Relaxed structures: P4/nmm BaHCl(001) on F-43m AlAs(110)

6 cells of BaHCl(001) on 5 of AlAs(110), with [120] along [1-11]; the film is strained by +2.5% and −3.3% in the plane and +0.7% along its normal. The learned potential PET-MAD placed the film on the substrate, for up to three pairs of terminations. DFT then relaxed up to 6 Å on each side of the interface, with the rest of the substrate held and the rest of the film rigid, and the same atoms of each slab alone.

The interface (45 Al, 45 As, 36 Ba, 36 Cl and 36 H atoms), relaxed in r2SCAN+rVV10:
198
Lattice="-8.0146 5.6672 0 -4.0073 -11.3344 0 0 0 51.84" pbc="T T F"
As -6.015 -7.254 6.79
As -10.022 -1.587 6.79
As -6.015 -1.587 6.79
As -2.008 -1.587 6.79
As -6.015 4.08 6.79
Al -8.018 -6.096 7.469
Al -4.011 -6.096 7.469
Al -8.018 -0.429 7.469
Al -4.011 -0.429 7.469
Al -8.018 5.238 7.469
Al -6.01 -8.486 8.912
Al -10.018 -2.819 8.912
Al -6.01 -2.819 8.912
Al -2.003 -2.819 8.912
Al -6.01 2.849 8.912
As -4.008 -9.909 9.025
As -8.015 -4.242 9.025
As -4.008 -4.242 9.025
As -8.015 1.426 9.025
As -4.008 1.426 9.025
As -6.01 -7.112 10.988
Al -8.013 -5.682 11.028
Al -4.006 -5.682 11.028
As -10.017 -1.445 10.988
As -6.01 -1.445 10.988
As -2.003 -1.445 10.988
Al -8.013 -0.015 11.028
Al -4.006 -0.015 11.028
As -6.01 4.222 10.988
Al -8.013 5.652 11.028
As -4.007 -9.918 13.011
Al -6.011 -8.501 13.011
As -8.015 -4.25 13.011
As -4.007 -4.25 13.011
Al -10.018 -2.834 13.011
Al -6.011 -2.834 13.011
Al -2.004 -2.834 13.011
As -8.015 1.417 13.011
As -4.007 1.417 13.011
Al -6.011 2.834 13.011
As -6.011 -7.084 15.015
Al -8.015 -5.667 15.015
Al -4.007 -5.667 15.015
As -10.018 -1.417 15.015
As -6.011 -1.417 15.015
As -2.004 -1.417 15.015
Al -8.015 0 15.015
Al -4.007 0 15.015
Al 0 0 15.015
As -6.011 4.25 15.015
As -4.007 -9.918 17.018
Al -6.011 -8.501 17.018
As -8.015 -4.25 17.018
As -4.007 -4.25 17.018
Al -10.018 -2.834 17.018
Al -6.011 -2.834 17.018
Al -2.004 -2.834 17.018
As -8.015 1.417 17.018
As -4.007 1.417 17.018
Al -6.011 2.834 17.018
As -6.016 -7.111 19.025
Al -12.016 -5.654 19.041
Al -8.017 -5.691 19.001
Al -4.018 -5.692 19.007
As -6.005 -1.421 19.02
As -2.004 -1.41 19.02
Al -8.024 -0.02 18.982
Al -4.005 0.011 19.002
As -6.018 4.234 19.038
As -10.026 -1.453 19.065
As -8.02 1.479 20.949
As -8.014 -4.284 20.998
As -4.036 -4.263 21.005
Al -2.059 -2.852 21.009
Al -6.049 -2.849 21.027
As -3.987 1.468 21.011
As -4.023 -9.934 21.092
Al -5.968 -8.435 21.105
Al -10.009 -2.876 21.11
Al -5.997 2.884 21.108
Al -8.049 -0.389 22.427
Al -4.049 -0.442 22.467
Al -3.964 -5.863 22.84
Al -8 -5.808 22.903
Al -8.075 5.381 22.874
As -6.08 -1.556 23.126
As -2.08 -1.649 23.122
As -5.966 -7.176 23.18
As -9.993 -1.562 23.203
As -5.985 4.148 23.176
Cl -8.306 -4.341 24.712
Cl -3.612 -4.896 25.001
Cl -4.511 -10.78 25.071
Cl -7.103 2.034 25.747
Cl -4.946 -1.615 26.195
Ba -4.093 -8.035 26.32
Cl -7.093 -7.261 26.267
Ba -7.96 -0.758 26.406
Ba -10.014 -6.39 26.54
Ba -1.989 -2.535 26.487
Ba -4.083 1.253 26.662
Ba -6.047 -4.424 26.833
H -10.036 -1.605 27.794
H -11.024 -4.328 27.883
H -9.116 1.108 27.939
H -5.925 -9.252 28.001
H -2.861 -0.589 28.041
H -8.071 4.119 28.001
H -4.888 -6.32 28.112
H -8.159 -5.274 28.14
H -3.886 -3.582 28.111
H -7.189 -2.529 28.106
H -6.077 0.294 28.124
H -5.116 3.059 28.163
Ba -7.036 -7.288 29.485
Ba -4.99 -1.599 29.486
Ba -7.102 2.163 29.51
Ba -2.963 -5.413 29.592
Ba -9.119 -3.457 29.595
Ba -0.971 0.304 29.566
Cl -4.028 -8.215 30.562
Cl -10.039 -6.326 30.562
Cl -6.031 -4.436 30.562
Cl -2.024 -2.547 30.562
Cl -8.035 -0.658 30.562
Cl -4.028 1.231 30.562
Cl -7.033 -7.272 32.755
Cl -3.025 -5.383 32.755
Cl -9.036 -3.494 32.755
Cl -5.029 -1.605 32.755
Cl -1.022 0.284 32.755
Cl -7.033 2.173 32.755
Ba -4.028 -8.216 33.77
Ba -10.039 -6.327 33.77
Ba -6.032 -4.438 33.77
Ba -2.025 -2.549 33.77
Ba -8.035 -0.66 33.77
Ba -4.028 1.229 33.77
H -6.033 -9.158 35.269
H -5.028 -6.327 35.284
H -8.037 -5.38 35.269
H -11.039 -4.438 35.284
H -4.03 -3.491 35.269
H -7.032 -2.549 35.284
H -10.041 -1.602 35.269
H -3.024 -0.66 35.284
H -6.034 0.287 35.269
H -9.035 1.229 35.284
H -5.028 3.118 35.284
H -8.037 4.065 35.269
Ba -7.033 -7.269 36.783
Ba -3.026 -5.38 36.783
Ba -9.037 -3.491 36.783
Ba -5.03 -1.602 36.783
Ba -1.022 0.287 36.783
Ba -7.033 2.176 36.783
Cl -4.028 -8.215 37.797
Cl -10.039 -6.326 37.797
Cl -6.031 -4.436 37.797
Cl -2.024 -2.547 37.797
Cl -8.035 -0.658 37.797
Cl -4.028 1.231 37.797
Cl -7.033 -7.272 39.991
Cl -3.025 -5.383 39.991
Cl -9.036 -3.494 39.991
Cl -5.029 -1.605 39.991
Cl -1.022 0.284 39.991
Cl -7.033 2.173 39.991
Ba -4.034 -8.213 41
Ba -10.045 -6.324 41
Ba -6.038 -4.435 41
Ba -2.03 -2.546 41
Ba -8.041 -0.657 41
Ba -4.034 1.232 41
H -6.035 -9.159 42.496
H -5.034 -6.327 42.508
H -8.039 -5.38 42.496
H -11.044 -4.438 42.508
H -4.032 -3.491 42.496
H -7.037 -2.549 42.508
H -10.043 -1.602 42.496
H -3.03 -0.66 42.508
H -6.035 0.287 42.496
H -9.041 1.229 42.508
H -5.034 3.118 42.508
H -8.039 4.065 42.496
Ba -7.032 -7.265 44.007
Ba -3.024 -5.376 44.007
Ba -9.035 -3.486 44.007
Ba -5.028 -1.597 44.007
Ba -1.021 0.292 44.007
Ba -7.032 2.181 44.007
Cl -4.026 -8.21 45.065
Cl -10.037 -6.321 45.065
Cl -6.03 -4.432 45.065
Cl -2.023 -2.543 45.065
Cl -8.034 -0.654 45.065
Cl -4.026 1.236 45.065

The strained slab of P4/nmm BaHCl(001) alone (36 Ba, 36 Cl and 36 H atoms), relaxed in r2SCAN+rVV10:
108
Lattice="-8.0146 5.6672 0 -4.0073 -11.3344 0 0 0 33.6" pbc="T T F"
Cl -7.035 -7.272 7.019
Cl -3.027 -5.384 7.008
Cl -9.039 -3.495 7.008
Cl -5.031 -1.608 7.008
Cl -1.028 0.283 7.013
Cl -7.035 2.173 7.006
Ba -4.03 -8.215 8.067
Ba -10.039 -6.325 8.061
Ba -6.034 -4.436 8.071
Ba -2.027 -2.549 8.063
Ba -8.037 -0.66 8.065
Ba -4.031 1.229 8.064
H -6.037 -9.168 9.569
H -5.034 -6.332 9.581
H -8.042 -5.386 9.57
H -11.045 -4.443 9.578
H -4.032 -3.499 9.57
H -7.039 -2.553 9.581
H -10.043 -1.611 9.569
H -3.031 -0.664 9.578
H -6.036 0.279 9.568
H -9.043 1.225 9.578
H -5.037 3.113 9.579
H -8.041 4.058 9.568
Ba -7.039 -7.275 11.076
Ba -3.029 -5.385 11.08
Ba -9.041 -3.497 11.08
Ba -5.033 -1.606 11.081
Ba -1.026 0.281 11.077
Ba -7.037 2.172 11.079
Cl -4.032 -8.221 12.091
Cl -10.043 -6.332 12.091
Cl -6.036 -4.443 12.091
Cl -2.028 -2.554 12.091
Cl -8.039 -0.665 12.091
Cl -4.032 1.224 12.091
Cl -7.037 -7.279 14.285
Cl -3.03 -5.39 14.285
Cl -9.041 -3.501 14.285
Cl -5.033 -1.612 14.285
Cl -1.026 0.277 14.285
Cl -7.037 2.166 14.285
Ba -4.032 -8.223 15.3
Ba -10.043 -6.334 15.3
Ba -6.036 -4.445 15.3
Ba -2.029 -2.556 15.3
Ba -8.04 -0.667 15.3
Ba -4.032 1.222 15.3
H -6.038 -9.165 16.799
H -5.032 -6.334 16.813
H -8.041 -5.387 16.799
H -11.043 -4.445 16.813
H -4.034 -3.498 16.799
H -7.036 -2.556 16.813
H -10.045 -1.609 16.799
H -3.029 -0.666 16.813
H -6.038 0.28 16.799
H -9.04 1.223 16.813
H -5.032 3.112 16.813
H -8.042 4.059 16.799
Ba -7.037 -7.276 18.312
Ba -3.03 -5.387 18.312
Ba -9.041 -3.498 18.312
Ba -5.034 -1.609 18.312
Ba -1.027 0.28 18.312
Ba -7.037 2.17 18.312
Cl -4.032 -8.221 19.327
Cl -10.043 -6.332 19.327
Cl -6.036 -4.443 19.327
Cl -2.028 -2.554 19.327
Cl -8.039 -0.665 19.327
Cl -4.032 1.224 19.327
Cl -7.037 -7.279 21.521
Cl -3.03 -5.39 21.521
Cl -9.041 -3.501 21.521
Cl -5.033 -1.612 21.521
Cl -1.026 0.277 21.521
Cl -7.037 2.166 21.521
Ba -4.038 -8.22 22.529
Ba -10.049 -6.331 22.529
Ba -6.042 -4.442 22.529
Ba -2.035 -2.553 22.529
Ba -8.046 -0.664 22.529
Ba -4.038 1.225 22.529
H -6.04 -9.165 24.026
H -5.038 -6.334 24.037
H -8.043 -5.387 24.026
H -11.049 -4.445 24.037
H -4.036 -3.498 24.026
H -7.042 -2.555 24.037
H -10.047 -1.609 24.026
H -3.034 -0.667 24.037
H -6.04 0.28 24.026
H -9.045 1.223 24.037
H -5.038 3.112 24.037
H -8.043 4.058 24.026
Ba -7.036 -7.271 25.537
Ba -3.029 -5.382 25.537
Ba -9.04 -3.493 25.537
Ba -5.032 -1.604 25.537
Ba -1.025 0.285 25.537
Ba -7.036 2.174 25.537
Cl -4.031 -8.216 26.594
Cl -10.041 -6.327 26.594
Cl -6.034 -4.438 26.594
Cl -2.027 -2.549 26.594
Cl -8.038 -0.66 26.594
Cl -4.031 1.229 26.594
